Relaxed surfaces of NiNbO4 (C2/m)

Miller indices refer to the conventional cell with roughly a = 12.7 Å, b = 3.9 Å, c = 6.6 Å, beta = 108.9°. A slab's termination, or an adsorbate's site, needn't be the most stable one. Unless it was free, the lattice is the bulk crystal's, which may come from another functional.

A (40-1) slab with O added as an adsorbate (12 Nb, 12 Ni and 49 O atoms, net moment 9.4 μB), relaxed in RPBE with the first 40 atoms held:
73
Lattice="7.7658 0 0 1.9415 12.7571 0 0 0 23.1412" pbc="T T F"
O 3.883 2.314 6.238
O 7.766 2.314 6.238
O 1.941 4.421 6.249
O 5.824 4.421 6.249
Nb 3.883 4.516 6.766
Nb 7.766 4.516 6.766
O 3.883 6.338 6.949
O 7.766 6.338 6.949
O 1.941 8.596 6.899
O 5.824 8.596 6.899
Ni 3.883 8.192 7.242
Ni 7.766 8.192 7.242
Ni 1.941 10.433 7.241
Ni 5.824 10.433 7.241
O 1.941 12.351 7.199
O 5.824 12.351 7.199
O 3.883 10.117 7.471
O 7.766 10.117 7.471
Nb 3.883 1.336 7.748
Nb 7.766 1.336 7.748
O 1.941 1.458 8.385
O 5.824 1.458 8.385
O 3.883 3.74 8.454
O 7.766 3.74 8.454
O 3.883 8.093 9.24
O 7.766 8.093 9.24
O 1.941 10.278 9.276
O 5.824 10.278 9.276
Nb 3.883 10.39 9.761
Nb 7.766 10.39 9.761
O 3.883 1.655 10.058
O 7.766 1.655 10.058
O 3.883 12.166 10.122
O 7.766 12.166 10.122
Ni 1.941 1.292 10.306
Ni 5.824 1.292 10.306
Ni 3.883 3.572 10.335
Ni 7.766 3.572 10.335
O 3.883 5.455 10.519
O 7.766 5.455 10.519
O 1.943 3.21 10.581
O 5.826 3.208 10.579
Nb 3.891 7.224 10.879
Nb 7.763 7.225 10.878
O 5.828 7.369 11.313
O 1.945 7.282 11.432
O 3.837 9.544 11.414
O 7.817 9.54 11.412
O 1.927 1.131 12.193
O 5.804 1.14 12.193
O 3.883 3.403 12.259
O 7.775 3.403 12.256
Nb 1.949 3.523 12.903
Nb 5.834 3.517 12.884
O 3.941 7.505 13.115
O 7.722 7.501 13.119
O 5.829 5.267 13.404
Ni 1.948 7.168 13.368
Ni 5.831 7.171 13.356
Ni 7.635 9.449 13.389
Ni 4.037 9.454 13.388
O 1.948 5.252 13.477
O 5.837 9.012 13.731
O 3.966 11.308 13.708
O 7.731 11.302 13.694
Nb 1.895 0.372 13.889
Nb 5.765 0.369 13.888
O 1.948 9.056 13.965
O 7.799 0.424 14.404
O 3.924 0.486 14.429
O 1.959 2.542 14.417
O 5.865 2.562 14.409
O 1.946 8.116 14.979

A (40-1) slab with O added as an adsorbate (12 Nb, 12 Ni and 49 O atoms, net moment 10 μB), relaxed in RPBE with the first 40 atoms held:
73
Lattice="7.7658 0 0 1.9415 12.7571 0 0 0 23.1412" pbc="T T F"
O 3.883 2.314 6.238
O 7.766 2.314 6.238
O 1.941 4.421 6.249
O 5.824 4.421 6.249
Nb 3.883 4.516 6.766
Nb 7.766 4.516 6.766
O 3.883 6.338 6.949
O 7.766 6.338 6.949
O 1.941 8.596 6.899
O 5.824 8.596 6.899
Ni 3.883 8.192 7.242
Ni 7.766 8.192 7.242
Ni 1.941 10.433 7.241
Ni 5.824 10.433 7.241
O 1.941 12.351 7.199
O 5.824 12.351 7.199
O 3.883 10.117 7.471
O 7.766 10.117 7.471
Nb 3.883 1.336 7.748
Nb 7.766 1.336 7.748
O 1.941 1.458 8.385
O 5.824 1.458 8.385
O 3.883 3.74 8.454
O 7.766 3.74 8.454
O 3.883 8.093 9.24
O 7.766 8.093 9.24
O 1.941 10.278 9.276
O 5.824 10.278 9.276
Nb 3.883 10.39 9.761
Nb 7.766 10.39 9.761
O 3.883 1.655 10.058
O 7.766 1.655 10.058
O 3.883 12.166 10.122
O 7.766 12.166 10.122
Ni 1.941 1.292 10.306
Ni 5.824 1.292 10.306
Ni 3.883 3.572 10.335
Ni 7.766 3.572 10.335
O 3.883 5.455 10.519
O 7.766 5.455 10.519
O 1.938 3.2 10.583
O 5.819 3.214 10.569
Nb 3.895 7.226 10.881
Nb 7.788 7.232 10.884
O 5.848 7.359 11.32
O 1.958 7.357 11.422
O 3.869 9.527 11.408
O 7.779 9.542 11.411
O 1.947 1.115 12.196
O 5.807 1.186 12.19
O 7.746 3.369 12.242
O 3.866 3.392 12.265
Nb 1.903 3.427 12.901
Nb 5.803 3.494 12.879
O 3.963 7.41 13.132
O 7.774 7.53 13.181
O 5.857 5.246 13.397
Ni 1.948 7.039 13.419
Ni 5.866 7.139 13.351
Ni 4.012 9.377 13.39
Ni 7.564 9.52 13.405
O 1.892 5.151 13.478
O 7.387 11.377 13.572
O 5.812 8.969 13.686
O 3.924 11.246 13.675
Nb 1.955 0.309 13.886
Nb 5.786 0.385 13.875
O 2.309 8.842 14.168
O 7.62 0.316 14.379
O 1.787 2.466 14.423
O 5.767 2.544 14.416
O 9.089 9.733 14.4
O 3.742 0.508 14.478

A (40-1) slab (12 Nb, 12 Ni and 48 O atoms, net moment 9.7 μB), relaxed in RPBE with the first 40 atoms held:
72
Lattice="7.7658 0 0 1.9415 12.7571 0 0 0 23.1412" pbc="T T F"
O 3.883 2.314 6.238
O 7.766 2.314 6.238
O 1.941 4.421 6.249
O 5.824 4.421 6.249
Nb 3.883 4.516 6.766
Nb 7.766 4.516 6.766
O 3.883 6.338 6.949
O 7.766 6.338 6.949
O 1.941 8.596 6.899
O 5.824 8.596 6.899
Ni 3.883 8.192 7.242
Ni 7.766 8.192 7.242
Ni 1.941 10.433 7.241
Ni 5.824 10.433 7.241
O 1.941 12.351 7.199
O 5.824 12.351 7.199
O 3.883 10.117 7.471
O 7.766 10.117 7.471
Nb 3.883 1.336 7.748
Nb 7.766 1.336 7.748
O 1.941 1.458 8.385
O 5.824 1.458 8.385
O 3.883 3.74 8.454
O 7.766 3.74 8.454
O 3.883 8.093 9.24
O 7.766 8.093 9.24
O 1.941 10.278 9.276
O 5.824 10.278 9.276
Nb 3.883 10.39 9.761
Nb 7.766 10.39 9.761
O 3.883 1.655 10.058
O 7.766 1.655 10.058
O 3.883 12.166 10.122
O 7.766 12.166 10.122
Ni 1.941 1.292 10.306
Ni 5.824 1.292 10.306
Ni 3.883 3.572 10.335
Ni 7.766 3.572 10.335
O 3.883 5.455 10.519
O 7.766 5.455 10.519
O 1.943 3.209 10.581
O 5.825 3.209 10.58
Nb 3.884 7.231 10.88
Nb 7.768 7.231 10.88
O 1.943 7.343 11.364
O 5.826 7.344 11.362
O 3.882 9.531 11.402
O 7.769 9.53 11.401
O 1.926 1.128 12.188
O 5.811 1.131 12.188
O 3.886 3.402 12.256
O 7.77 3.404 12.256
Nb 1.948 3.522 12.895
Nb 5.831 3.523 12.894
O 3.888 7.502 13.169
O 7.771 7.501 13.17
O 1.947 5.266 13.438
O 5.829 5.268 13.435
Ni 1.947 7.185 13.401
Ni 5.83 7.187 13.399
Ni 3.892 9.427 13.399
Ni 7.776 9.427 13.399
O 1.948 9.021 13.744
O 5.83 9.024 13.74
O 3.902 11.284 13.69
O 7.784 11.284 13.69
Nb 1.894 0.346 13.877
Nb 5.777 0.347 13.878
O 3.915 0.441 14.404
O 7.8 0.44 14.406
O 1.964 2.548 14.407
O 5.848 2.55 14.407

A (40-1) slab with O2H added as an adsorbate (1 H, 12 Nb, 12 Ni and 50 O atoms, net moment 8.5 μB), relaxed in RPBE with the first 40 atoms held:
75
Lattice="7.7658 0 0 1.9415 12.7571 0 0 0 23.1412" pbc="T T F"
O 3.883 2.314 6.238
O 7.766 2.314 6.238
O 1.941 4.421 6.249
O 5.824 4.421 6.249
Nb 3.883 4.516 6.766
Nb 7.766 4.516 6.766
O 3.883 6.338 6.949
O 7.766 6.338 6.949
O 1.941 8.596 6.899
O 5.824 8.596 6.899
Ni 3.883 8.192 7.242
Ni 7.766 8.192 7.242
Ni 1.941 10.433 7.241
Ni 5.824 10.433 7.241
O 1.941 12.351 7.199
O 5.824 12.351 7.199
O 3.883 10.117 7.471
O 7.766 10.117 7.471
Nb 3.883 1.336 7.748
Nb 7.766 1.336 7.748
O 1.941 1.458 8.385
O 5.824 1.458 8.385
O 3.883 3.74 8.454
O 7.766 3.74 8.454
O 3.883 8.093 9.24
O 7.766 8.093 9.24
O 1.941 10.278 9.276
O 5.824 10.278 9.276
Nb 3.883 10.39 9.761
Nb 7.766 10.39 9.761
O 3.883 1.655 10.058
O 7.766 1.655 10.058
O 3.883 12.166 10.122
O 7.766 12.166 10.122
Ni 1.941 1.292 10.306
Ni 5.824 1.292 10.306
Ni 3.883 3.572 10.335
Ni 7.766 3.572 10.335
O 3.883 5.455 10.519
O 7.766 5.455 10.519
O 1.94 3.207 10.569
O 5.823 3.21 10.576
Nb 3.873 7.23 10.888
Nb 7.773 7.231 10.887
O 1.941 7.34 11.438
O 5.824 7.338 11.362
O 3.89 9.529 11.398
O 7.758 9.53 11.399
O 5.836 1.132 12.19
O 1.954 1.153 12.193
O 3.885 3.393 12.249
O 7.755 3.392 12.248
Nb 1.934 3.498 12.864
Nb 5.817 3.532 12.889
O 3.896 7.513 13.168
O 7.75 7.512 13.166
O 1.929 5.251 13.353
O 5.817 5.28 13.419
Ni 5.819 7.202 13.405
Ni 3.869 9.434 13.385
Ni 7.758 9.436 13.389
Ni 1.923 7.191 13.492
O 5.819 9.037 13.732
O 1.938 9.073 13.693
O 3.859 11.3 13.672
O 7.745 11.298 13.684
Nb 1.982 0.355 13.884
Nb 5.867 0.357 13.881
O 3.842 0.45 14.411
O 7.731 0.451 14.41
O 1.911 2.568 14.412
O 5.8 2.563 14.406
O 2.028 7.088 15.359
H 1.55 5.312 15.753
O 1.13 6.187 15.92

A (40-1) slab with N added as an adsorbate (1 N, 12 Nb, 12 Ni and 48 O atoms, net moment 10.4 μB), relaxed in RPBE with the first 40 atoms held:
73
Lattice="7.7658 0 0 1.9415 12.7571 0 0 0 23.1412" pbc="T T F"
O 3.883 2.314 6.238
O 7.766 2.314 6.238
O 1.941 4.421 6.249
O 5.824 4.421 6.249
Nb 3.883 4.516 6.766
Nb 7.766 4.516 6.766
O 3.883 6.338 6.949
O 7.766 6.338 6.949
O 1.941 8.596 6.899
O 5.824 8.596 6.899
Ni 3.883 8.192 7.242
Ni 7.766 8.192 7.242
Ni 1.941 10.433 7.241
Ni 5.824 10.433 7.241
O 1.941 12.351 7.199
O 5.824 12.351 7.199
O 3.883 10.117 7.471
O 7.766 10.117 7.471
Nb 3.883 1.336 7.748
Nb 7.766 1.336 7.748
O 1.941 1.458 8.385
O 5.824 1.458 8.385
O 3.883 3.74 8.454
O 7.766 3.74 8.454
O 3.883 8.093 9.24
O 7.766 8.093 9.24
O 1.941 10.278 9.276
O 5.824 10.278 9.276
Nb 3.883 10.39 9.761
Nb 7.766 10.39 9.761
O 3.883 1.655 10.058
O 7.766 1.655 10.058
O 3.883 12.166 10.122
O 7.766 12.166 10.122
Ni 1.941 1.292 10.306
Ni 5.824 1.292 10.306
Ni 3.883 3.572 10.335
Ni 7.766 3.572 10.335
O 3.883 5.455 10.519
O 7.766 5.455 10.519
O 1.934 3.235 10.646
O 5.846 3.206 10.63
Nb 3.873 7.227 10.875
Nb 7.756 7.226 10.877
O 1.931 7.342 11.358
O 5.813 7.342 11.362
O 3.873 9.54 11.41
O 7.758 9.561 11.415
O 5.824 1.083 12.197
O 1.882 1.156 12.223
O 3.899 3.387 12.243
O 7.797 3.346 12.451
Nb 1.98 3.472 12.85
Nb 5.853 3.529 12.901
O 3.859 7.438 13.163
O 7.743 7.499 13.171
O 1.943 5.199 13.356
O 5.828 5.255 13.442
Ni 1.904 7.17 13.384
Ni 5.812 7.174 13.396
Ni 3.838 9.328 13.426
Ni 7.682 9.453 13.412
Nb 1.724 0.196 13.836
O 1.931 9.001 13.757
O 5.767 9.002 13.751
O 3.825 11.162 13.829
O 7.585 11.368 13.783
Nb 5.807 0.42 13.893
O 7.657 0.461 14.44
O 3.688 0.622 14.426
O 5.722 2.528 14.427
O 2.362 2.597 14.564
N 2.753 1.389 15.265

A (40-1) slab with N added as an adsorbate (1 N, 12 Nb, 12 Ni and 48 O atoms, net moment 5.3 μB), relaxed in RPBE with the first 40 atoms held:
73
Lattice="7.7658 0 0 1.9415 12.7571 0 0 0 23.1412" pbc="T T F"
O 3.883 2.314 6.238
O 7.766 2.314 6.238
O 1.941 4.421 6.249
O 5.824 4.421 6.249
Nb 3.883 4.516 6.766
Nb 7.766 4.516 6.766
O 3.883 6.338 6.949
O 7.766 6.338 6.949
O 1.941 8.596 6.899
O 5.824 8.596 6.899
Ni 3.883 8.192 7.242
Ni 7.766 8.192 7.242
Ni 1.941 10.433 7.241
Ni 5.824 10.433 7.241
O 1.941 12.351 7.199
O 5.824 12.351 7.199
O 3.883 10.117 7.471
O 7.766 10.117 7.471
Nb 3.883 1.336 7.748
Nb 7.766 1.336 7.748
O 1.941 1.458 8.385
O 5.824 1.458 8.385
O 3.883 3.74 8.454
O 7.766 3.74 8.454
O 3.883 8.093 9.24
O 7.766 8.093 9.24
O 1.941 10.278 9.276
O 5.824 10.278 9.276
Nb 3.883 10.39 9.761
Nb 7.766 10.39 9.761
O 3.883 1.655 10.058
O 7.766 1.655 10.058
O 3.883 12.166 10.122
O 7.766 12.166 10.122
Ni 1.941 1.292 10.306
Ni 5.824 1.292 10.306
Ni 3.883 3.572 10.335
Ni 7.766 3.572 10.335
O 3.883 5.455 10.519
O 7.766 5.455 10.519
O 1.944 3.206 10.585
O 5.826 3.206 10.582
Nb 3.865 7.223 10.887
Nb 7.785 7.224 10.887
O 1.942 7.33 11.423
O 5.825 7.394 11.387
O 7.874 9.546 11.424
O 3.774 9.557 11.428
O 1.933 1.115 12.186
O 5.8 1.123 12.188
O 3.886 3.369 12.265
O 7.776 3.369 12.253
Nb 1.95 3.439 12.903
Nb 5.839 3.465 12.888
O 3.918 7.547 13.134
O 7.735 7.54 13.139
Ni 4.329 9.459 13.243
Ni 7.366 9.448 13.251
O 5.838 5.208 13.412
Ni 5.836 7.126 13.41
O 1.949 5.156 13.475
Ni 1.971 7.108 13.495
O 4.121 11.261 13.589
O 7.601 11.25 13.576
Nb 1.915 0.316 13.858
Nb 5.76 0.316 13.858
O 5.837 8.898 14.153
O 0.042 0.263 14.352
O 3.935 0.45 14.431
O 1.943 2.437 14.423
O 5.896 2.486 14.409
N 2.025 7.478 15.209
O 2.628 6.984 16.071

A (40-1) slab with CO added as an adsorbate (1 C, 12 Nb, 12 Ni and 49 O atoms, net moment 7.9 μB), relaxed in RPBE with the first 44 atoms held:
74
Lattice="7.7658 0 0 1.9415 12.7571 0 0 0 23.1412" pbc="T T F"
O 3.883 2.314 6.238
O 7.766 2.314 6.238
O 1.941 4.421 6.249
O 5.824 4.421 6.249
Nb 3.883 4.516 6.766
Nb 7.766 4.516 6.766
O 3.883 6.338 6.949
O 7.766 6.338 6.949
O 1.941 8.596 6.899
O 5.824 8.596 6.899
Ni 3.883 8.192 7.242
Ni 7.766 8.192 7.242
Ni 1.941 10.433 7.241
Ni 5.824 10.433 7.241
O 1.941 12.351 7.199
O 5.824 12.351 7.199
O 3.883 10.117 7.471
O 7.766 10.117 7.471
Nb 3.883 1.336 7.748
Nb 7.766 1.336 7.748
O 1.941 1.458 8.385
O 5.824 1.458 8.385
O 3.883 3.74 8.454
O 7.766 3.74 8.454
O 3.883 8.093 9.24
O 7.766 8.093 9.24
O 1.941 10.278 9.276
O 5.824 10.278 9.276
Nb 3.883 10.39 9.761
Nb 7.766 10.39 9.761
O 3.883 1.655 10.058
O 7.766 1.655 10.058
O 3.883 12.166 10.122
O 7.766 12.166 10.122
Ni 1.941 1.292 10.306
Ni 5.824 1.292 10.306
Ni 3.883 3.572 10.335
Ni 7.766 3.572 10.335
O 3.883 5.455 10.519
O 7.766 5.455 10.519
O 1.941 3.209 10.583
O 5.824 3.209 10.583
Nb 3.883 7.231 10.88
Nb 7.766 7.231 10.88
O 1.94 7.348 11.318
O 3.886 9.524 11.397
O 7.762 9.523 11.396
O 5.823 7.327 11.517
O 1.957 1.127 12.193
O 5.838 1.156 12.198
O 3.876 3.386 12.255
O 7.766 3.386 12.255
Nb 1.935 3.531 12.887
Nb 5.818 3.464 12.871
O 3.808 7.515 13.154
O 7.832 7.513 13.154
O 5.82 5.229 13.348
O 1.937 5.285 13.402
Ni 1.937 7.223 13.356
Ni 3.864 9.433 13.378
Ni 7.766 9.429 13.377
Ni 5.819 7.147 13.468
O 1.934 9.059 13.735
O 5.817 9.053 13.721
O 3.868 11.296 13.687
O 7.739 11.294 13.672
Nb 5.87 0.348 13.889
Nb 1.989 0.354 13.882
O 3.851 0.446 14.422
O 7.726 0.44 14.419
O 5.8 2.541 14.42
O 1.917 2.567 14.407
C 5.821 6.974 15.283
O 5.824 6.87 16.419

A (40-1) slab with CO added as an adsorbate (1 C, 12 Nb, 12 Ni and 49 O atoms, net moment 9.7 μB), relaxed in RPBE with the first 44 atoms held:
74
Lattice="7.7658 0 0 1.9415 12.7571 0 0 0 23.1412" pbc="T T F"
O 3.883 2.314 6.238
O 7.766 2.314 6.238
O 1.941 4.421 6.249
O 5.824 4.421 6.249
Nb 3.883 4.516 6.766
Nb 7.766 4.516 6.766
O 3.883 6.338 6.949
O 7.766 6.338 6.949
O 1.941 8.596 6.899
O 5.824 8.596 6.899
Ni 3.883 8.192 7.242
Ni 7.766 8.192 7.242
Ni 1.941 10.433 7.241
Ni 5.824 10.433 7.241
O 1.941 12.351 7.199
O 5.824 12.351 7.199
O 3.883 10.117 7.471
O 7.766 10.117 7.471
Nb 3.883 1.336 7.748
Nb 7.766 1.336 7.748
O 1.941 1.458 8.385
O 5.824 1.458 8.385
O 3.883 3.74 8.454
O 7.766 3.74 8.454
O 3.883 8.093 9.24
O 7.766 8.093 9.24
O 1.941 10.278 9.276
O 5.824 10.278 9.276
Nb 3.883 10.39 9.761
Nb 7.766 10.39 9.761
O 3.883 1.655 10.058
O 7.766 1.655 10.058
O 3.883 12.166 10.122
O 7.766 12.166 10.122
Ni 1.941 1.292 10.306
Ni 5.824 1.292 10.306
Ni 3.883 3.572 10.335
Ni 7.766 3.572 10.335
O 3.883 5.455 10.519
O 7.766 5.455 10.519
O 1.941 3.209 10.583
O 5.824 3.209 10.583
Nb 3.883 7.231 10.88
Nb 7.766 7.231 10.88
O 1.942 7.343 11.363
O 5.825 7.342 11.364
O 3.883 9.533 11.404
O 7.766 9.524 11.4
O 1.931 1.139 12.211
O 5.813 1.138 12.165
O 3.886 3.402 12.255
O 7.768 3.403 12.255
Nb 1.946 3.503 12.893
Nb 5.829 3.522 12.891
O 3.886 7.494 13.171
O 7.768 7.49 13.171
O 1.946 5.254 13.423
O 5.826 5.265 13.442
Ni 1.945 7.172 13.397
Ni 5.827 7.179 13.399
Ni 3.887 9.419 13.404
Ni 7.773 9.412 13.395
O 1.944 9.01 13.748
O 5.829 9.016 13.746
O 3.888 11.278 13.722
O 7.782 11.264 13.668
Nb 5.783 0.33 13.841
Nb 1.885 0.338 13.923
O 3.94 0.439 14.373
O 7.756 0.439 14.369
O 5.843 2.543 14.399
O 1.954 2.551 14.423
C 2.029 0.211 16.438
O 2.13 0.221 17.57

A (40-1) slab with CO added as an adsorbate (1 C, 12 Nb, 12 Ni and 49 O atoms, net moment 10 μB), relaxed in RPBE with the first 44 atoms held:
74
Lattice="7.7658 0 0 1.9415 12.7571 0 0 0 23.1412" pbc="T T F"
O 3.883 2.314 6.238
O 7.766 2.314 6.238
O 1.941 4.421 6.249
O 5.824 4.421 6.249
Nb 3.883 4.516 6.766
Nb 7.766 4.516 6.766
O 3.883 6.338 6.949
O 7.766 6.338 6.949
O 1.941 8.596 6.899
O 5.824 8.596 6.899
Ni 3.883 8.192 7.242
Ni 7.766 8.192 7.242
Ni 1.941 10.433 7.241
Ni 5.824 10.433 7.241
O 1.941 12.351 7.199
O 5.824 12.351 7.199
O 3.883 10.117 7.471
O 7.766 10.117 7.471
Nb 3.883 1.336 7.748
Nb 7.766 1.336 7.748
O 1.941 1.458 8.385
O 5.824 1.458 8.385
O 3.883 3.74 8.454
O 7.766 3.74 8.454
O 3.883 8.093 9.24
O 7.766 8.093 9.24
O 1.941 10.278 9.276
O 5.824 10.278 9.276
Nb 3.883 10.39 9.761
Nb 7.766 10.39 9.761
O 3.883 1.655 10.058
O 7.766 1.655 10.058
O 3.883 12.166 10.122
O 7.766 12.166 10.122
Ni 1.941 1.292 10.306
Ni 5.824 1.292 10.306
Ni 3.883 3.572 10.335
Ni 7.766 3.572 10.335
O 3.883 5.455 10.519
O 7.766 5.455 10.519
O 1.941 3.209 10.583
O 5.824 3.209 10.583
Nb 3.883 7.231 10.88
Nb 7.766 7.231 10.88
O 1.969 7.343 11.25
O 5.81 7.357 11.418
O 3.889 9.506 11.427
O 7.787 9.55 11.408
O 5.805 1.124 12.188
O 1.937 1.176 12.197
O 7.778 3.383 12.249
O 3.874 3.469 12.28
Nb 5.846 3.54 12.895
Nb 1.934 3.555 12.912
O 7.76 7.511 13.11
O 5.952 5.277 13.44
Ni 5.972 7.216 13.443
Ni 7.813 9.396 13.427
Ni 3.99 9.543 13.407
O 1.791 5.281 13.534
O 4.104 7.304 13.514
O 7.824 11.272 13.721
O 3.923 11.38 13.685
O 5.917 9.062 13.755
Nb 5.786 0.342 13.88
Nb 1.9 0.426 13.899
O 1.893 8.933 13.88
Ni 1.698 7.114 13.976
O 3.947 0.473 14.42
O 7.809 0.487 14.416
O 1.975 2.591 14.425
O 5.864 2.563 14.4
C 3.424 6.938 14.624
O 3.842 6.607 15.699

A (40-1) slab with CO added as an adsorbate (1 C, 12 Nb, 12 Ni and 49 O atoms, net moment 8.6 μB), relaxed in RPBE with the first 44 atoms held:
74
Lattice="7.7658 0 0 1.9415 12.7571 0 0 0 23.1412" pbc="T T F"
O 3.883 2.314 6.238
O 7.766 2.314 6.238
O 1.941 4.421 6.249
O 5.824 4.421 6.249
Nb 3.883 4.516 6.766
Nb 7.766 4.516 6.766
O 3.883 6.338 6.949
O 7.766 6.338 6.949
O 1.941 8.596 6.899
O 5.824 8.596 6.899
Ni 3.883 8.192 7.242
Ni 7.766 8.192 7.242
Ni 1.941 10.433 7.241
Ni 5.824 10.433 7.241
O 1.941 12.351 7.199
O 5.824 12.351 7.199
O 3.883 10.117 7.471
O 7.766 10.117 7.471
Nb 3.883 1.336 7.748
Nb 7.766 1.336 7.748
O 1.941 1.458 8.385
O 5.824 1.458 8.385
O 3.883 3.74 8.454
O 7.766 3.74 8.454
O 3.883 8.093 9.24
O 7.766 8.093 9.24
O 1.941 10.278 9.276
O 5.824 10.278 9.276
Nb 3.883 10.39 9.761
Nb 7.766 10.39 9.761
O 3.883 1.655 10.058
O 7.766 1.655 10.058
O 3.883 12.166 10.122
O 7.766 12.166 10.122
Ni 1.941 1.292 10.306
Ni 5.824 1.292 10.306
Ni 3.883 3.572 10.335
Ni 7.766 3.572 10.335
O 3.883 5.455 10.519
O 7.766 5.455 10.519
O 1.941 3.209 10.583
O 5.824 3.209 10.583
Nb 3.883 7.231 10.88
Nb 7.766 7.231 10.88
O 1.943 7.35 11.407
O 5.826 7.414 11.358
O 3.764 9.546 11.43
O 7.866 9.537 11.426
O 1.933 1.109 12.192
O 5.8 1.128 12.192
O 3.88 3.373 12.274
O 7.779 3.374 12.262
Nb 1.949 3.415 12.919
Nb 5.838 3.469 12.882
O 3.913 7.516 13.148
O 7.751 7.516 13.159
Ni 4.314 9.433 13.239
Ni 1.946 6.996 13.322
Ni 7.386 9.44 13.263
O 5.834 5.226 13.399
Ni 5.832 7.116 13.459
O 1.945 5.125 13.562
O 4.123 11.242 13.587
O 7.612 11.249 13.576
Nb 1.917 0.293 13.858
Nb 5.761 0.312 13.858
O 5.833 8.877 14.134
O 0.046 0.251 14.359
O 3.939 0.444 14.434
O 1.942 2.414 14.43
O 5.896 2.5 14.404
O 1.937 8.851 16.255
C 2.371 9.695 16.951
O 2.803 10.535 17.646
